Relaxed structures: P63/mmc Os(10-11) on Pnma YScO3(110)

4 cells of Os(10-11) on 1 of YScO3(110), with [1-210] along [001]; the film is strained by −0.7% and −1.0% in the plane and +0.7% along its normal. The learned potential PET-MAD placed the film on the substrate, for up to three pairs of terminations. DFT then relaxed up to 6 Å on each side of the interface, with the rest of the substrate held and the rest of the film rigid, and the same atoms of each slab alone.

The interface (O48Os48Sc16Y16), relaxed in r2SCAN+rVV10:
128
Lattice="5.4169 0 0 0 9.7409 0 0 0 44.8" pbc="T T F"
Y 5.351 0.507 7.086
O 0.87 8.279 7.173
O 3.27 0.289 7.253
O 4.695 2.626 7.587
Sc 2.883 2.087 8.254
Sc 0.089 6.872 8.284
O 1.099 0.922 8.843
O 2.053 3.748 9.039
Y 2.494 8.783 8.961
O 4.571 5.413 9.367
O 1.664 6.723 9.419
O 4.662 8.279 9.48
Y 5.416 3.352 9.572
O 3.737 1.365 9.911
Sc 2.766 5.18 10.341
Sc 0 0.304 10.558
O 1.646 8.969 11.059
Y 0.113 6.918 11.344
O 0.691 2.084 11.383
O 3.753 3.736 11.562
O 1.099 4.944 11.671
Y 2.809 1.744 11.933
O 3.413 6.603 11.867
O 4.366 9.477 12.205
Sc 0 3.511 12.762
Sc 2.708 8.382 12.762
O 1.025 7.305 13.342
Y 2.606 5.322 13.624
O 2.006 0.429 13.655
O 4.392 2.051 13.872
O 1.683 3.296 13.966
Y 5.314 0.025 14.213
O 4.715 4.917 14.183
O 3.734 7.782 14.495
Sc 2.708 1.835 15.076
Sc 0 6.705 15.076
O 1.683 5.629 15.656
Y 0.102 3.646 15.938
O 0.702 8.494 15.969
O 3.734 0.374 16.186
O 1.025 1.619 16.28
O 3.41 3.241 16.497
Y 2.811 8.089 16.527
O 4.392 6.106 16.809
Sc 0 0.159 17.39
Sc 2.708 5.029 17.39
O 1.025 3.952 17.97
Y 2.606 1.969 18.252
O 2.006 6.817 18.283
O 4.392 8.439 18.5
O 1.683 9.684 18.594
O 4.715 1.565 18.811
Y 5.314 6.413 18.841
O 3.734 4.43 19.123
Sc 0 3.353 19.704
Sc 2.708 8.223 19.704
O 1.625 2.22 20.285
Y 0.13 0.281 20.597
O 0.715 5.134 20.621
O 3.816 6.816 20.806
O 1.072 8.051 20.956
O 3.41 9.668 21.035
Y 2.842 4.84 21.21
O 4.358 2.829 21.391
Sc 2.758 1.692 21.86
Sc 0.057 6.544 22.136
O 1.208 0.65 22.773
Y 2.675 8.383 22.82
O 1.903 6.287 23.023
O 2.028 3.402 23.107
O 4.362 5.077 23.053
Y 5.259 3.055 23.429
O 4.756 8.019 23.38
O 4.022 1.035 23.457
Sc 2.815 5.082 24.373
Sc 0.01 9.55 24.39
Y 2.541 1.602 24.91
O 1.97 8.991 24.884
O 3.754 3.438 25.058
O 0.472 1.937 25.444
Os 2.019 8.407 26.86
Os 0.713 3.609 26.95
Os 3.434 3.571 27.04
Os 4.712 8.432 27.048
Os 0.645 0.944 27.348
Os 2.06 5.821 27.308
Os 4.765 5.824 27.333
Os 3.413 0.904 27.442
Os 2.033 2.485 29.01
Os 4.751 2.495 29.038
Os 0.693 7.33 29.01
Os 3.384 7.336 29.026
Os 2.021 9.565 29.331
Os 0.682 4.72 29.384
Os 3.405 4.722 29.375
Os 4.765 9.562 29.378
Os 0.688 1.323 31.131
Os 3.397 1.333 31.11
Os 2.04 6.201 31.121
Os 4.752 6.215 31.129
Os 2.043 3.576 31.464
Os 4.75 3.579 31.468
Os 0.692 8.448 31.469
Os 3.389 8.441 31.481
Os 2.042 0.205 33.199
Os 4.75 0.205 33.199
Os 0.688 5.076 33.199
Os 3.396 5.076 33.199
Os 0.687 2.46 33.552
Os 3.395 2.46 33.552
Os 2.041 7.33 33.552
Os 4.749 7.33 33.552
Os 2.043 3.948 35.331
Os 4.752 3.948 35.331
Os 0.689 8.819 35.331
Os 3.398 8.819 35.331
Os 2.043 1.319 35.64
Os 4.752 1.319 35.64
Os 0.689 6.19 35.64
Os 3.398 6.19 35.64
Os 0.692 2.89 37.348
Os 3.4 2.89 37.348
Os 2.046 7.76 37.348
Os 4.755 7.76 37.348
Os 0.69 0.236 37.633
Os 3.398 0.236 37.633
Os 2.044 5.106 37.633
Os 4.753 5.106 37.633

The strained slab of P63/mmc Os(10-11) alone (Os48), relaxed in r2SCAN+rVV10:
48
Lattice="5.4169 0 0 0 9.7409 0 0 0 24" pbc="T T F"
Os 0.669 3.92 6.711
Os 3.377 3.92 6.71
Os 2.023 8.79 6.71
Os 4.731 8.79 6.711
Os 0.669 1.262 7.02
Os 3.377 1.262 7.02
Os 2.023 6.132 7.02
Os 4.731 6.132 7.02
Os 2.023 2.789 8.69
Os 4.731 2.789 8.69
Os 0.669 7.66 8.69
Os 3.377 7.66 8.69
Os 2.023 0.162 9.013
Os 4.731 0.162 9.013
Os 0.669 5.032 9.013
Os 3.377 5.032 9.013
Os 0.669 1.65 10.788
Os 3.377 1.65 10.788
Os 2.023 6.52 10.788
Os 4.731 6.52 10.788
Os 2.023 3.896 11.139
Os 4.731 3.896 11.138
Os 0.669 8.767 11.138
Os 3.377 8.767 11.139
Os 2.023 0.519 12.862
Os 4.732 0.519 12.862
Os 0.669 5.389 12.862
Os 3.378 5.389 12.862
Os 0.668 2.773 13.216
Os 3.376 2.773 13.216
Os 2.022 7.644 13.216
Os 4.731 7.644 13.216
Os 2.025 4.262 14.995
Os 4.733 4.262 14.995
Os 0.671 9.132 14.995
Os 3.379 9.132 14.995
Os 2.025 1.633 15.303
Os 4.733 1.633 15.303
Os 0.67 6.503 15.303
Os 3.379 6.503 15.303
Os 0.673 3.203 17.012
Os 3.382 3.203 17.012
Os 2.027 8.074 17.012
Os 4.736 8.074 17.012
Os 0.671 0.549 17.297
Os 3.38 0.549 17.297
Os 2.026 5.42 17.297
Os 4.734 5.42 17.297

The interface (O48Os48Sc16Y16), relaxed in r2SCAN+rVV10:
128
Lattice="5.4169 0 0 0 9.7409 0 0 0 44.8" pbc="T T F"
O 0.704 5.636 6.936
Y 2.659 5.24 7.502
O 3.444 7.277 7.467
O 3.901 3.228 7.646
Sc 5.254 6.801 8.185
Sc 2.573 2.067 8.465
O 1.339 0.5 8.685
O 1.793 3.787 9.155
Y 2.679 8.495 9.166
O 4.268 5.472 9.419
O 1.553 6.61 9.52
Y 5.088 3.46 9.58
O 4.783 8.318 9.681
O 3.813 1.438 9.888
Sc 0.12 0.326 10.443
Sc 2.597 5.182 10.618
O 1.699 8.982 11.178
O 0.749 2.133 11.335
Y 0.076 7.031 11.413
O 3.719 3.709 11.624
O 1.009 5.007 11.854
Y 2.847 1.656 11.995
O 3.377 6.596 11.962
O 4.395 9.485 12.245
Sc 0 3.511 12.853
Sc 2.708 8.382 12.853
O 1.025 7.305 13.433
O 2.006 0.429 13.746
Y 2.606 5.322 13.716
O 4.392 2.051 13.963
O 1.683 3.296 14.057
Y 5.314 0.025 14.305
O 4.715 4.917 14.274
O 3.734 7.782 14.587
Sc 2.708 1.835 15.167
Sc 0 6.705 15.167
O 1.683 5.629 15.747
Y 0.102 3.646 16.03
O 0.702 8.494 16.06
O 3.734 0.374 16.277
O 1.025 1.619 16.371
O 3.41 3.241 16.588
Y 2.811 8.089 16.619
O 4.392 6.106 16.901
Sc 0 0.159 17.481
Sc 2.708 5.029 17.481
O 1.025 3.952 18.061
Y 2.606 1.969 18.344
O 2.006 6.817 18.374
O 4.392 8.439 18.591
O 1.683 9.684 18.685
O 4.715 1.565 18.902
Y 5.314 6.413 18.933
O 3.734 4.43 19.215
Sc 0 3.353 19.795
Sc 2.708 8.223 19.795
O 1.665 2.255 20.395
Y 0.115 0.331 20.709
O 0.681 5.153 20.703
O 3.73 6.744 20.848
O 1.012 8.029 21.035
Y 2.81 4.704 21.214
O 3.412 9.609 21.241
O 4.37 2.787 21.472
Sc 5.354 6.561 22.051
Sc 2.764 1.644 22.17
O 1.098 0.588 22.828
O 1.99 3.404 22.938
Y 2.49 8.383 23.035
O 4.243 5.091 23.152
O 1.598 6.318 23.323
Y 5.299 3.069 23.494
O 4.629 8.027 23.558
O 4.005 1.286 23.771
Sc 2.496 4.766 24.362
Sc 5.322 9.723 24.553
O 1.645 8.668 25.046
O 0.656 4.408 25.134
Y 5.36 6.515 25.057
O 3.411 5.74 25.828
Os 1.963 8.999 27.061
Os 0.693 4.135 27.195
Os 3.399 4.059 27.177
Os 4.693 8.985 27.243
Os 2.026 1.872 27.517
Os 4.741 1.886 27.503
Os 3.36 6.794 27.581
Os 0.669 6.778 27.699
Os 0.66 0.351 29.208
Os 3.36 0.365 29.213
Os 2.029 5.195 29.238
Os 4.73 5.194 29.241
Os 0.668 2.97 29.558
Os 3.381 2.963 29.588
Os 2.036 7.875 29.589
Os 4.711 7.853 29.611
Os 2.017 1.483 31.328
Os 4.727 1.48 31.328
Os 0.665 6.353 31.329
Os 3.374 6.362 31.345
Os 2.019 4.111 31.676
Os 4.73 4.11 31.674
Os 0.666 8.994 31.693
Os 3.368 8.989 31.685
Os 0.665 2.614 33.41
Os 3.374 2.614 33.41
Os 2.019 7.485 33.41
Os 4.728 7.485 33.41
Os 2.018 0.36 33.764
Os 4.727 0.36 33.764
Os 0.664 5.23 33.764
Os 3.372 5.23 33.764
Os 2.021 3.742 35.543
Os 4.729 3.742 35.543
Os 0.667 8.612 35.543
Os 3.375 8.612 35.543
Os 0.667 1.5 35.851
Os 3.375 1.5 35.851
Os 2.021 6.371 35.851
Os 4.729 6.371 35.851
Os 0.669 4.8 37.559
Os 3.378 4.8 37.559
Os 2.023 9.671 37.559
Os 4.732 9.671 37.559
Os 2.022 2.584 37.845
Os 4.73 2.584 37.845
Os 0.667 7.454 37.845
Os 3.376 7.454 37.845
